Relaxed surfaces of TiHfO4 (Cmmm)

Miller indices refer to the conventional cell with roughly a = 6.7 Å, b = 6.7 Å, c = 3.1 Å. A slab's termination, or an adsorbate's site, needn't be the most stable one. Unless it was free, the lattice is the bulk crystal's, which may come from another functional.

A (010) slab (5 Hf, 20 O and 5 Ti atoms), relaxed in r2SCAN with the first 16 atoms held:
30
Lattice="3.1009 0 0 0 6.6328 0 0 0 30.8863" pbc="T T F"
Hf 1.55 0 12.098
O 0 1.36 12.098
Ti 0 3.316 12.098
O 0 5.273 12.098
O 1.55 3.316 13.349
O 1.55 0 14.191
Ti 0 0 15.443
O 0 1.956 15.443
Hf 1.55 3.316 15.443
O 0 4.676 15.443
O 1.55 0 16.695
O 1.55 3.316 17.537
Hf 1.55 0 18.789
O 0 1.36 18.789
Ti 0 3.316 18.789
O 0 5.273 18.789
O 1.55 0 7.564
O 0 2.029 8.548
O 0 4.604 8.548
Ti 0 0 8.581
Hf 1.55 3.316 8.869
O 1.55 0 10.05
O 1.55 3.316 10.829
O 1.55 3.316 20.058
O 1.55 0 20.837
Hf 1.55 3.316 22.018
Ti 0 0 22.305
O 0 2.029 22.339
O 0 4.604 22.339
O 1.55 0 23.322

A (100) slab (5 Hf, 20 O and 5 Ti atoms), relaxed in r2SCAN with the first 16 atoms held:
30
Lattice="3.1009 0 0 0 6.6912 0 0 0 30.9855" pbc="T T F"
Ti 0 0 12.176
O 1.55 1.252 12.176
Hf 1.55 3.346 12.176
O 1.55 5.439 12.176
O 0 3.346 13.536
O 0 0 14.133
Hf 1.55 0 15.493
O 1.55 2.094 15.493
Ti 0 3.346 15.493
O 1.55 4.598 15.493
O 0 0 16.853
O 0 3.346 17.449
Ti 0 0 18.809
O 1.55 1.252 18.809
Hf 1.55 3.346 18.809
O 1.55 5.439 18.809
O 0 0 7.556
Hf 1.55 0 8.726
O 1.55 2.153 8.725
O 1.55 4.538 8.725
Ti 0 3.346 8.963
O 0 0 10.274
O 0 3.346 10.781
O 0 3.346 20.205
O 0 0 20.712
Ti 0 3.346 22.022
Hf 1.55 0 22.259
O 1.55 2.153 22.261
O 1.55 4.538 22.261
O 0 0 23.43

A (110) slab (3 Hf, 12 O and 3 Ti atoms), relaxed in r2SCAN with the first 6 atoms held:
18
Lattice="3.1009 0 0 0 4.7108 0 0 0 28.6237" pbc="T T F"
O 1.55 3.863 12.211
Ti 0 0.041 13.092
O 1.55 0.93 13.973
O 0 3.375 14.481
Hf 1.55 2.417 15.447
O 0 1.46 16.413
O 1.55 4.073 7.48
Ti 0 4.594 8.385
O 1.55 1.057 9.179
O 0 3.402 9.786
Hf 1.55 2.339 10.72
O 0 1.425 11.686
O 1.55 3.896 16.958
Ti 0 0.047 17.818
O 1.55 1.043 18.667
O 0 3.605 19.285
Hf 1.55 2.362 20.13
O 0 1.817 21.185

A (111) slab (5 Hf, 20 O and 5 Ti atoms), relaxed in r2SCAN with the first 10 atoms held:
30
Lattice="4.7108 0 0 0.0413 5.6396 0 0 0 26.9811" pbc="T T F"
O 0.889 1.589 11.711
O 1.419 4.479 11.664
O 3.822 0.116 12.68
O 3.333 2.866 12.727
Ti 4.711 1.705 13.491
Hf 2.376 4.525 13.491
O 1.377 0.544 14.255
O 0.889 3.294 14.301
O 3.822 1.821 15.27
O 3.333 4.57 15.317
O 3.837 2.413 7.642
O 3.591 5.129 7.553
Hf 2.574 1.003 8.345
Ti 4.557 3.839 8.451
O 1.476 2.786 8.998
O 0.991 5.591 9.193
O 3.338 1.152 10.145
O 3.853 4.042 10.153
Ti 0.102 0.043 10.893
Hf 2.317 2.825 10.864
Hf 2.394 0.585 16.117
Ti 4.608 3.367 16.088
O 1.373 2.258 16.836
O 0.9 5.007 16.828
O 3.761 3.458 17.788
O 3.234 0.624 17.984
Ti 0.195 5.211 18.53
Hf 2.137 2.407 18.636
O 0.874 0.997 19.339
O 1.161 3.92 19.428
